Relaxed structures from a DFT study of these cases:
- the reaction O-H* + Ru(EtCp)2 → O-Ru(EtCp)* + EtCpH (Ru(EtCp)2 = bis(ethylcyclopentadienyl)ruthenium) on Cu2O(100) with 5.6 bridging OH per nm² (a model of copper's native oxide)
- the reaction Ru(EtCp)2 → Ru(EtCp)* + EtCp* (Ru(EtCp)2 = bis(ethylcyclopentadienyl)ruthenium) on Cu2O(100) with 5.6 bridging OH per nm² (a model of copper's native oxide)
- bis(ethylcyclopentadienyl)ruthenium adsorbed on Cu2O(100) with 5.6 bridging OH per nm² (a model of copper's native oxide)
- the reaction Ru(EtCp)2 → C14H17Ru* + H* (by C-H scission, and then H2O leaves to the gas, taking the surface's OH with it; Ru(EtCp)2 = bis(ethylcyclopentadienyl)ruthenium) on Cu2O(100) with 5.6 bridging OH per nm² (a model of copper's native oxide)

They can include metastable forms and reference structures, such as a clean host or a free molecule. Learned potentials proposed many of the starting structures, and made any amorphous part.

A slab (Cu64H16O40), relaxed in r2SCAN+rVV10 with the first 56 atoms held:
120
Lattice="11.9648 0 0 0 11.9648 0 0 0 32.5" pbc="T T F"
H 2.984 0.804 6.008
H 8.967 0.816 6.012
H 5.975 3.802 6.002
H 11.955 3.81 6.005
H 2.991 6.791 6.003
H 8.97 6.787 6
H -0.001 9.783 6.015
H 5.982 9.79 6.003
O 5.976 2.989 6.521
O 11.957 2.994 6.521
O 2.989 5.976 6.522
O 8.971 5.975 6.521
O 5.98 8.975 6.521
O 11.962 8.967 6.53
O 2.984 11.954 6.526
O 8.966 11.963 6.525
Cu 1.565 0.014 7.71
Cu 4.402 0.014 7.711
Cu 7.549 0.019 7.712
Cu 10.384 0.017 7.71
Cu 1.411 3.013 7.706
Cu 4.558 3.011 7.706
Cu 7.394 3.013 7.707
Cu 10.54 3.014 7.707
Cu 1.57 6.001 7.706
Cu 4.406 5.999 7.708
Cu 7.552 5.999 7.706
Cu 10.388 6.001 7.708
Cu 1.416 8.988 7.714
Cu 4.563 8.997 7.706
Cu 7.397 8.995 7.708
Cu 10.542 8.988 7.713
O 5.975 0.001 8.656
O 2.984 2.988 8.651
O 8.967 2.99 8.653
O 5.98 5.982 8.652
O 11.962 5.983 8.652
O 2.992 8.972 8.655
O 8.968 8.971 8.656
O 11.957 11.963 8.655
Cu 2.983 1.487 9.714
Cu 5.978 1.505 9.71
Cu 8.969 1.488 9.714
Cu 11.958 1.503 9.708
Cu 2.985 4.491 9.708
Cu 5.98 4.481 9.716
Cu 8.97 4.493 9.71
Cu 11.96 4.482 9.714
Cu 2.989 7.469 9.715
Cu 5.978 7.486 9.708
Cu 8.969 7.469 9.718
Cu 11.961 7.485 9.71
Cu 2.986 10.476 9.71
Cu 5.977 10.464 9.718
Cu 8.969 10.476 9.71
Cu 11.958 10.46 9.715
O -0.001 2.99 10.786
O 5.98 2.99 10.791
O 2.987 5.977 10.789
O 8.976 5.978 10.792
O 5.982 8.971 10.791
O 11.955 8.97 10.793
O 2.987 11.962 10.791
O 8.968 11.962 10.79
Cu 4.484 0.003 11.859
Cu 1.492 2.986 11.859
Cu 4.492 2.986 11.869
Cu 7.474 2.985 11.862
Cu 10.478 2.984 11.864
Cu 1.502 5.977 11.87
Cu 4.485 5.969 11.857
Cu 7.487 5.974 11.869
Cu 10.468 5.98 11.867
Cu 1.483 8.969 11.868
Cu 4.486 8.966 11.86
Cu 7.47 8.968 11.871
Cu 10.465 8.969 11.872
Cu 1.499 11.957 11.869
Cu 7.482 11.962 11.87
Cu 10.46 11.956 11.865
O 5.98 0.009 12.928
O 2.989 2.984 12.926
O 8.977 2.981 12.922
O 0.003 5.98 12.932
O 5.983 5.965 12.924
O 2.987 8.967 12.927
O 8.966 8.97 12.936
O 11.962 11.954 12.927
Cu 3.001 1.407 13.867
Cu 8.992 1.416 13.877
Cu 0.02 1.563 13.873
Cu 6.005 1.578 13.881
Cu 0.021 4.404 13.873
Cu 6.004 4.397 13.879
Cu 8.996 4.55 13.872
Cu 3.006 4.561 13.866
Cu 3.021 7.395 13.878
Cu 8.981 7.396 13.879
Cu 5.992 7.541 13.865
Cu 0.017 7.552 13.878
Cu 0.016 10.385 13.877
Cu 5.987 10.398 13.87
Cu 3.022 10.538 13.879
Cu 8.972 10.542 13.881
O 6.047 8.968 15.037
O 8.94 0.001 15.059
O 0 2.983 15.055
O 5.972 2.988 15.075
O 3.006 5.974 15.062
O 8.955 5.968 15.051
O 11.958 8.969 15.064
O 3.003 11.959 15.063
H 3.829 0.023 15.562
H 0.809 2.983 15.58
H 6.783 2.988 15.6
H 3.83 5.947 15.564
H 9.752 5.975 15.595
H 0.802 8.97 15.59
H 5.269 8.963 15.606
H 9.735 11.954 15.607

A slab (Cu64H16O40), relaxed in r2SCAN+rVV10 with the first 56 atoms held:
120
Lattice="11.9648 0 0 0 11.9648 0 0 0 32.5" pbc="T T F"
H 2.984 0.804 6.008
H 8.967 0.816 6.012
H 5.975 3.802 6.002
H 11.955 3.81 6.005
H 2.991 6.791 6.003
H 8.97 6.787 6
H -0.001 9.783 6.015
H 5.982 9.79 6.003
O 5.976 2.989 6.521
O 11.957 2.994 6.521
O 2.989 5.976 6.522
O 8.971 5.975 6.521
O 5.98 8.975 6.521
O 11.962 8.967 6.53
O 2.984 11.954 6.526
O 8.966 11.963 6.525
Cu 1.565 0.014 7.71
Cu 4.402 0.014 7.711
Cu 7.549 0.019 7.712
Cu 10.384 0.017 7.71
Cu 1.411 3.013 7.706
Cu 4.558 3.011 7.706
Cu 7.394 3.013 7.707
Cu 10.54 3.014 7.707
Cu 1.57 6.001 7.706
Cu 4.406 5.999 7.708
Cu 7.552 5.999 7.706
Cu 10.388 6.001 7.708
Cu 1.416 8.988 7.714
Cu 4.563 8.997 7.706
Cu 7.397 8.995 7.708
Cu 10.542 8.988 7.713
O 5.975 0.001 8.656
O 2.984 2.988 8.651
O 8.967 2.99 8.653
O 5.98 5.982 8.652
O 11.962 5.983 8.652
O 2.992 8.972 8.655
O 8.968 8.971 8.656
O 11.957 11.963 8.655
Cu 2.983 1.487 9.714
Cu 5.978 1.505 9.71
Cu 8.969 1.488 9.714
Cu 11.958 1.503 9.708
Cu 2.985 4.491 9.708
Cu 5.98 4.481 9.716
Cu 8.97 4.493 9.71
Cu 11.96 4.482 9.714
Cu 2.989 7.469 9.715
Cu 5.978 7.486 9.708
Cu 8.969 7.469 9.718
Cu 11.961 7.485 9.71
Cu 2.986 10.476 9.71
Cu 5.977 10.464 9.718
Cu 8.969 10.476 9.71
Cu 11.958 10.46 9.715
O 0.006 2.99 10.788
O 5.978 2.99 10.79
O 2.981 5.978 10.79
O 8.968 5.978 10.792
O 5.985 8.97 10.79
O 11.948 8.97 10.794
O 2.993 11.962 10.792
O 8.97 11.962 10.789
Cu 1.499 2.988 11.86
Cu 4.492 2.989 11.872
Cu 7.473 2.986 11.861
Cu 10.482 2.984 11.863
Cu 1.487 5.979 11.862
Cu 4.47 5.973 11.867
Cu 7.475 5.97 11.866
Cu 10.455 5.98 11.874
Cu 1.48 8.981 11.859
Cu 4.489 8.967 11.859
Cu 7.469 8.966 11.875
Cu 10.46 8.967 11.874
Cu 1.505 11.962 11.868
Cu 4.49 11.963 11.86
Cu 7.486 11.954 11.872
Cu 10.463 11.961 11.86
O 2.993 2.993 12.934
O 8.979 2.983 12.916
O 5.973 5.961 12.922
O 11.957 5.978 12.937
O 2.984 8.986 12.918
O 8.964 8.966 12.942
O 0 11.963 12.92
O 5.986 11.954 12.931
Cu 3.013 1.414 13.871
Cu 8.99 1.419 13.873
Cu 0.011 1.572 13.865
Cu 5.995 1.56 13.879
Cu 0.029 4.404 13.884
Cu 5.982 4.394 13.878
Cu 8.984 4.547 13.873
Cu 2.976 4.573 13.871
Cu 2.964 7.415 13.868
Cu 8.966 7.391 13.883
Cu 5.982 7.532 13.866
Cu 0.02 7.554 13.882
Cu 5.963 10.384 13.882
Cu 11.958 10.389 13.864
Cu 8.98 10.54 13.884
Cu 3.034 10.551 13.878
O 6.022 8.953 15.043
O 3.008 0.002 15.069
O 8.944 0.003 15.055
O 0.013 2.981 15.066
O 5.935 2.976 15.06
O 2.994 5.997 15.054
O 8.931 5.963 15.053
O 11.958 8.979 15.061
H 3.832 0.033 15.571
H 0.838 2.951 15.566
H 6.725 2.985 15.614
H 2.177 5.987 15.568
H 9.719 5.97 15.608
H 5.24 8.92 15.605
H 0.813 9.014 15.569
H 9.736 11.963 15.607

A slab (C14Cu64H34O40Ru), relaxed in r2SCAN+rVV10 with the first 56 atoms held:
153
Lattice="11.9648 0 0 0 11.9648 0 0 0 32.5" pbc="T T F"
H 2.984 0.804 6.008
H 8.967 0.816 6.012
H 5.975 3.802 6.002
H 11.955 3.81 6.005
H 2.991 6.791 6.003
H 8.97 6.787 6
H -0.001 9.783 6.015
H 5.982 9.79 6.003
O 5.976 2.989 6.521
O 11.957 2.994 6.521
O 2.989 5.976 6.522
O 8.971 5.975 6.521
O 5.98 8.975 6.521
O 11.962 8.967 6.53
O 2.984 11.954 6.526
O 8.966 11.963 6.525
Cu 1.565 0.014 7.71
Cu 4.402 0.014 7.711
Cu 7.549 0.019 7.712
Cu 10.384 0.017 7.71
Cu 1.411 3.013 7.706
Cu 4.558 3.011 7.706
Cu 7.394 3.013 7.707
Cu 10.54 3.014 7.707
Cu 1.57 6.001 7.706
Cu 4.406 5.999 7.708
Cu 7.552 5.999 7.706
Cu 10.388 6.001 7.708
Cu 1.416 8.988 7.714
Cu 4.563 8.997 7.706
Cu 7.397 8.995 7.708
Cu 10.542 8.988 7.713
O 5.975 0.001 8.656
O 2.984 2.988 8.651
O 8.967 2.99 8.653
O 5.98 5.982 8.652
O 11.962 5.983 8.652
O 2.992 8.972 8.655
O 8.968 8.971 8.656
O 11.957 11.963 8.655
Cu 2.983 1.487 9.714
Cu 5.978 1.505 9.71
Cu 8.969 1.488 9.714
Cu 11.958 1.503 9.708
Cu 2.985 4.491 9.708
Cu 5.98 4.481 9.716
Cu 8.97 4.493 9.71
Cu 11.96 4.482 9.714
Cu 2.989 7.469 9.715
Cu 5.978 7.486 9.708
Cu 8.969 7.469 9.718
Cu 11.961 7.485 9.71
Cu 2.986 10.476 9.71
Cu 5.977 10.464 9.718
Cu 8.969 10.476 9.71
Cu 11.958 10.46 9.715
O 2.98 0.001 10.782
O 0.06 2.985 10.795
O 5.918 2.99 10.79
O 2.985 5.978 10.785
O 8.914 5.978 10.786
O 0.049 8.969 10.796
O 5.947 8.971 10.797
O 9 11.961 10.787
Cu 4.48 0.002 11.834
Cu 7.44 2.981 11.818
Cu 10.484 2.959 11.808
Cu 1.464 5.952 11.827
Cu 10.427 5.952 11.825
Cu 7.468 8.965 11.838
Cu 10.505 8.956 11.846
Cu 7.494 11.951 11.838
Cu 1.527 3.077 11.923
Cu 4.462 3.106 11.911
Cu 4.434 6.021 11.924
Cu 7.431 5.981 11.876
Cu 1.536 8.963 11.891
Cu 4.473 8.954 11.908
Cu 10.499 11.922 11.856
Cu 1.52 11.952 11.887
O 8.96 2.955 12.847
O 11.922 5.892 12.884
O 8.988 8.965 12.884
O 0.026 11.889 12.939
O 5.982 11.948 12.884
O 3.004 3.24 13.025
O 5.95 5.999 12.969
O 3.001 8.951 13.007
Cu 2.7 7.198 13.704
Cu 8.975 1.386 13.815
Cu 11.774 1.509 13.832
Cu 3.178 1.57 13.773
Cu 6.085 1.553 13.828
Cu 11.796 4.312 13.828
Cu 8.996 4.527 13.805
Cu 9.02 7.386 13.829
Cu 11.957 7.469 13.835
Cu 8.995 10.53 13.847
Cu 3.057 10.597 13.831
Cu 6.088 4.412 13.884
Cu 6.155 7.579 13.876
Cu 0.028 10.325 13.899
Cu 6.084 10.397 13.855
Cu 2.989 4.814 14.062
O 3.205 0.125 14.954
O 11.603 2.913 15.006
O 6.178 2.955 15.026
O 9.04 5.948 14.997
O 11.922 8.877 15.037
O 8.939 11.949 15.031
O 6.153 9.003 15.062
H 4.084 0.073 15.357
C 2.635 6.118 15.407
H 7.04 2.943 15.464
H 9.882 5.931 15.47
H 9.745 0.008 15.562
H 0.402 2.79 15.616
H 0.729 8.824 15.617
H 6.984 9.03 15.553
H 4.265 7.693 15.686
C 3.338 7.245 16.026
H 2.267 1.551 16.09
H 0.754 5.109 16.144
H 6.496 5.4 16.206
C 1.501 5.878 16.289
O 1.798 2.271 16.544
H 2.404 3.029 16.56
H 2.304 10.345 16.571
H 4.867 3.185 16.922
H 7.898 7.234 16.992
C 2.637 7.68 17.199
C 6.629 5.521 17.288
C 1.502 6.823 17.355
H 6.21 7.642 17.355
Ru 3.335 5.642 17.473
H 7.453 4.85 17.561
C 7.028 6.958 17.591
C 2.143 10.096 17.624
C 4.632 3.884 17.713
H 1.075 9.913 17.771
H 4.036 9.097 17.925
C 5.384 5.074 17.989
C 2.971 8.875 18.033
H 0.774 6.885 18.152
H 2.413 10.976 18.211
H 7.288 7.089 18.644
H 2.828 3.003 18.714
C 3.558 3.795 18.651
C 4.759 5.712 19.109
H 2.796 8.648 19.089
C 3.632 4.932 19.508
H 5.079 6.636 19.566
H 2.962 5.154 20.325

A slab (Cu64H16O40), relaxed in r2SCAN+rVV10 with the first 56 atoms held:
120
Lattice="11.9648 0 0 0 11.9648 0 0 0 32.5" pbc="T T F"
H 2.984 0.804 6.008
H 8.967 0.816 6.012
H 5.975 3.802 6.002
H 11.955 3.81 6.005
H 2.991 6.791 6.003
H 8.97 6.787 6
H -0.001 9.783 6.015
H 5.982 9.79 6.003
O 5.976 2.989 6.521
O 11.957 2.994 6.521
O 2.989 5.976 6.522
O 8.971 5.975 6.521
O 5.98 8.975 6.521
O 11.962 8.967 6.53
O 2.984 11.954 6.526
O 8.966 11.963 6.525
Cu 1.565 0.014 7.71
Cu 4.402 0.014 7.711
Cu 7.549 0.019 7.712
Cu 10.384 0.017 7.71
Cu 1.411 3.013 7.706
Cu 4.558 3.011 7.706
Cu 7.394 3.013 7.707
Cu 10.54 3.014 7.707
Cu 1.57 6.001 7.706
Cu 4.406 5.999 7.708
Cu 7.552 5.999 7.706
Cu 10.388 6.001 7.708
Cu 1.416 8.988 7.714
Cu 4.563 8.997 7.706
Cu 7.397 8.995 7.708
Cu 10.542 8.988 7.713
O 5.975 0.001 8.656
O 2.984 2.988 8.651
O 8.967 2.99 8.653
O 5.98 5.982 8.652
O 11.962 5.983 8.652
O 2.992 8.972 8.655
O 8.968 8.971 8.656
O 11.957 11.963 8.655
Cu 2.983 1.487 9.714
Cu 5.978 1.505 9.71
Cu 8.969 1.488 9.714
Cu 11.958 1.503 9.708
Cu 2.985 4.491 9.708
Cu 5.98 4.481 9.716
Cu 8.97 4.493 9.71
Cu 11.96 4.482 9.714
Cu 2.989 7.469 9.715
Cu 5.978 7.486 9.708
Cu 8.969 7.469 9.718
Cu 11.961 7.485 9.71
Cu 2.986 10.476 9.71
Cu 5.977 10.464 9.718
Cu 8.969 10.476 9.71
Cu 11.958 10.46 9.715
O 5.976 2.99 10.792
O 11.961 2.99 10.786
O 2.994 5.977 10.79
O 8.978 5.978 10.791
O 5.972 8.971 10.791
O 11.944 8.97 10.793
O 2.992 11.962 10.792
O 8.978 11.962 10.79
Cu 1.487 2.986 11.858
Cu 4.487 2.986 11.869
Cu 7.472 2.984 11.861
Cu 10.474 2.985 11.864
Cu 1.507 5.976 11.868
Cu 4.49 5.972 11.859
Cu 7.491 5.977 11.87
Cu 10.471 5.976 11.866
Cu 1.47 8.967 11.868
Cu 4.474 8.967 11.859
Cu 7.458 8.967 11.873
Cu 10.453 8.967 11.873
Cu 1.505 11.958 11.87
Cu 4.489 11.963 11.859
Cu 7.491 11.959 11.868
Cu 10.469 11.957 11.866
O 5.99 -0.001 12.925
O 2.984 2.985 12.925
O 8.973 2.981 12.921
O 0.008 5.974 12.928
O 5.989 5.971 12.926
O 2.973 8.967 12.927
O 8.954 8.966 12.938
O 0.006 11.957 12.93
Cu 3.005 1.408 13.865
Cu 8.999 1.416 13.875
Cu 0.014 1.566 13.875
Cu 5.991 1.57 13.875
Cu 0.015 4.402 13.876
Cu 5.992 4.399 13.875
Cu 8.986 4.548 13.874
Cu 2.999 4.562 13.865
Cu 3.018 7.395 13.878
Cu 8.97 7.392 13.881
Cu 5.96 7.544 13.871
Cu 11.959 7.547 13.874
Cu 5.959 10.391 13.872
Cu 11.955 10.383 13.874
Cu 3.025 10.539 13.877
Cu 8.985 10.539 13.883
O 5.976 8.967 15.049
O 8.961 0.001 15.057
O 5.948 2.984 15.064
O 11.949 2.984 15.061
O 3 5.975 15.063
O 8.933 5.965 15.053
O 11.914 8.965 15.058
O 3.009 11.96 15.062
H 3.835 0.026 15.561
H 0.793 2.984 15.588
H 6.753 2.983 15.597
H 3.826 5.945 15.561
H 9.725 5.973 15.605
H 0.749 8.965 15.599
H 5.165 8.964 15.571
H 9.758 11.961 15.6

A slab (C7Cu64H24O40Ru), relaxed in r2SCAN+rVV10 with the first 56 atoms held:
136
Lattice="11.9648 0 0 0 11.9648 0 0 0 32.5" pbc="T T F"
H 2.984 0.804 6.008
H 8.967 0.816 6.012
H 5.975 3.802 6.002
H 11.955 3.81 6.005
H 2.991 6.791 6.003
H 8.97 6.787 6
H -0.001 9.783 6.015
H 5.982 9.79 6.003
O 5.976 2.989 6.521
O 11.957 2.994 6.521
O 2.989 5.976 6.522
O 8.971 5.975 6.521
O 5.98 8.975 6.521
O 11.962 8.967 6.53
O 2.984 11.954 6.526
O 8.966 11.963 6.525
Cu 1.565 0.014 7.71
Cu 4.402 0.014 7.711
Cu 7.549 0.019 7.712
Cu 10.384 0.017 7.71
Cu 1.411 3.013 7.706
Cu 4.558 3.011 7.706
Cu 7.394 3.013 7.707
Cu 10.54 3.014 7.707
Cu 1.57 6.001 7.706
Cu 4.406 5.999 7.708
Cu 7.552 5.999 7.706
Cu 10.388 6.001 7.708
Cu 1.416 8.988 7.714
Cu 4.563 8.997 7.706
Cu 7.397 8.995 7.708
Cu 10.542 8.988 7.713
O 5.975 0.001 8.656
O 2.984 2.988 8.651
O 8.967 2.99 8.653
O 5.98 5.982 8.652
O 11.962 5.983 8.652
O 2.992 8.972 8.655
O 8.968 8.971 8.656
O 11.957 11.963 8.655
Cu 2.983 1.487 9.714
Cu 5.978 1.505 9.71
Cu 8.969 1.488 9.714
Cu 11.958 1.503 9.708
Cu 2.985 4.491 9.708
Cu 5.98 4.481 9.716
Cu 8.97 4.493 9.71
Cu 11.96 4.482 9.714
Cu 2.989 7.469 9.715
Cu 5.978 7.486 9.708
Cu 8.969 7.469 9.718
Cu 11.961 7.485 9.71
Cu 2.986 10.476 9.71
Cu 5.977 10.464 9.718
Cu 8.969 10.476 9.71
Cu 11.958 10.46 9.715
O 0.06 2.988 10.783
O 5.928 2.992 10.788
O 3.042 5.976 10.79
O 8.994 5.98 10.792
O 6.006 8.971 10.784
O 11.873 8.97 10.798
O 2.961 11.962 10.795
O 8.994 11.961 10.79
Cu 4.472 0.023 11.848
Cu 7.482 0.035 11.827
Cu 7.45 3.01 11.812
Cu 10.516 2.986 11.822
Cu 10.504 5.978 11.839
Cu 1.435 8.962 11.822
Cu 4.482 8.97 11.813
Cu 1.53 2.977 11.888
Cu 4.47 2.986 11.905
Cu 1.547 5.974 11.857
Cu 4.536 5.967 11.872
Cu 7.517 5.966 11.879
Cu 7.498 8.965 11.856
Cu 1.479 11.938 11.889
Cu 10.472 11.947 11.877
Cu 10.429 8.97 11.953
O 8.982 3.012 12.823
O 2.962 8.964 12.845
O 5.991 0.08 12.89
O 0.037 5.965 12.903
O 2.995 2.976 13.001
O 6.033 5.956 12.954
O 8.924 8.967 13.02
O 11.947 11.912 12.966
Cu 8.914 1.462 13.791
Cu 0.081 4.384 13.845
Cu 9.154 4.538 13.817
Cu 3.061 7.412 13.83
Cu 3.035 10.515 13.833
Cu 5.926 10.452 13.815
Cu 3.045 1.381 13.912
Cu 0.052 1.534 13.884
Cu 6.025 1.625 13.882
Cu 6.048 4.4 13.92
Cu 3.06 4.574 13.903
Cu 0.128 7.523 13.866
Cu 5.917 7.561 13.855
Cu 0.124 10.332 13.891
Cu 8.994 7.455 14.071
Cu 8.745 10.472 14.059
O 5.637 9.028 14.875
O 8.787 0.097 15.011
O 0.073 2.972 15.043
O 9.337 5.896 15.04
O 6.033 3 15.123
O 3.088 6.021 15.054
O 0.188 8.913 15.082
O 3.059 11.9 15.063
H 10.257 5.908 15.34
H 0.899 2.968 15.542
H 3.928 6.035 15.531
H 1.046 8.911 15.526
H 3.895 11.871 15.546
H 9.574 0.098 15.57
H 6.868 2.976 15.606
Ru 7.307 8.861 15.898
H 10.669 10.58 16.32
H 8.076 6.324 16.926
H 10.021 8.184 16.88
C 7.965 7.352 17.231
C 9.002 8.337 17.202
C 10.597 10.897 17.365
H 8.574 11.685 17.441
H 11.032 11.895 17.461
C 8.445 9.579 17.621
C 6.762 7.971 17.714
H 5.809 7.485 17.863
C 7.055 9.354 17.931
H 11.227 10.208 17.93
C 9.16 10.868 17.87
H 6.367 10.109 18.284
H 9.16 11.037 18.954

A slab (C7Cu64H24O40Ru), relaxed in r2SCAN+rVV10 with the first 56 atoms held:
136
Lattice="11.9648 0 0 0 11.9648 0 0 0 32.5" pbc="T T F"
H 2.984 0.804 6.008
H 8.967 0.816 6.012
H 5.975 3.802 6.002
H 11.955 3.81 6.005
H 2.991 6.791 6.003
H 8.97 6.787 6
H -0.001 9.783 6.015
H 5.982 9.79 6.003
O 5.976 2.989 6.521
O 11.957 2.994 6.521
O 2.989 5.976 6.522
O 8.971 5.975 6.521
O 5.98 8.975 6.521
O 11.962 8.967 6.53
O 2.984 11.954 6.526
O 8.966 11.963 6.525
Cu 1.565 0.014 7.71
Cu 4.402 0.014 7.711
Cu 7.549 0.019 7.712
Cu 10.384 0.017 7.71
Cu 1.411 3.013 7.706
Cu 4.558 3.011 7.706
Cu 7.394 3.013 7.707
Cu 10.54 3.014 7.707
Cu 1.57 6.001 7.706
Cu 4.406 5.999 7.708
Cu 7.552 5.999 7.706
Cu 10.388 6.001 7.708
Cu 1.416 8.988 7.714
Cu 4.563 8.997 7.706
Cu 7.397 8.995 7.708
Cu 10.542 8.988 7.713
O 5.975 0.001 8.656
O 2.984 2.988 8.651
O 8.967 2.99 8.653
O 5.98 5.982 8.652
O 11.962 5.983 8.652
O 2.992 8.972 8.655
O 8.968 8.971 8.656
O 11.957 11.963 8.655
Cu 2.983 1.487 9.714
Cu 5.978 1.505 9.71
Cu 8.969 1.488 9.714
Cu 11.958 1.503 9.708
Cu 2.985 4.491 9.708
Cu 5.98 4.481 9.716
Cu 8.97 4.493 9.71
Cu 11.96 4.482 9.714
Cu 2.989 7.469 9.715
Cu 5.978 7.486 9.708
Cu 8.969 7.469 9.718
Cu 11.961 7.485 9.71
Cu 2.986 10.476 9.71
Cu 5.977 10.464 9.718
Cu 8.969 10.476 9.71
Cu 11.958 10.46 9.715
O 0.039 2.989 10.786
O 5.943 2.99 10.789
O 3.007 5.976 10.791
O 9.008 5.979 10.791
O 5.97 8.97 10.782
O 11.879 8.97 10.798
O 3.009 11.962 10.795
O 9.002 11.961 10.789
Cu 7.457 2.994 11.827
Cu 10.501 2.995 11.838
Cu 1.428 8.974 11.84
Cu 4.449 8.972 11.815
Cu 7.474 8.962 11.832
Cu 4.512 0.026 11.863
Cu 7.515 0.027 11.861
Cu 1.519 2.982 11.877
Cu 4.479 2.981 11.898
Cu 4.51 5.939 11.856
Cu 7.518 5.941 11.859
Cu 1.521 5.993 11.873
Cu 10.499 5.993 11.865
Cu 10.419 8.963 11.93
Cu 1.522 11.944 11.875
Cu 10.495 11.946 11.858
O 6.024 0.065 12.923
O 8.975 3.007 12.858
O 6.021 5.891 12.914
O 0.024 6.01 12.941
O 2.946 8.978 12.874
O 0.019 11.926 12.936
O 2.994 2.978 12.979
O 8.904 8.956 12.981
Cu 9.089 1.452 13.818
Cu 9.109 4.545 13.844
Cu 3.042 7.414 13.84
Cu 5.892 7.491 13.813
Cu 5.914 10.411 13.799
Cu 3.051 1.395 13.907
Cu 0.075 1.554 13.853
Cu 6.066 1.614 13.903
Cu 0.076 4.417 13.857
Cu 6.061 4.362 13.919
Cu 3.043 4.569 13.894
Cu 0.082 7.575 13.899
Cu 0.079 10.364 13.898
Cu 3.053 10.531 13.857
Cu 8.934 7.444 14.041
Cu 8.912 10.483 14.02
O 5.586 8.957 14.818
O 9.219 0.066 15.021
O 0.086 2.984 15.026
O 6.072 2.984 15.148
O 9.229 5.913 15.068
O 3.06 6.011 15.05
O 0.106 8.97 15.117
O 3.067 11.927 15.074
H 10.137 0.041 15.325
H 10.137 5.938 15.4
H 0.911 2.982 15.529
H 3.892 6.025 15.541
H 6.914 2.982 15.62
H 0.956 8.973 15.578
H 3.892 11.922 15.576
Ru 7.29 8.929 15.787
H 5.996 11.801 16.194
H 10.113 8.749 16.652
C 9.103 8.836 17.026
H 8.768 11.043 17.03
H 8.419 6.716 17.196
C 8.393 10.054 17.235
C 6.036 0.062 17.266
C 8.207 7.766 17.322
H 6.959 0.621 17.43
H 5.202 0.718 17.524
C 7.064 9.757 17.71
C 6.96 8.325 17.767
H 5.026 10.251 17.966
H 6.086 7.768 18.074
C 5.999 10.738 18.081
H 6.098 10.979 19.148
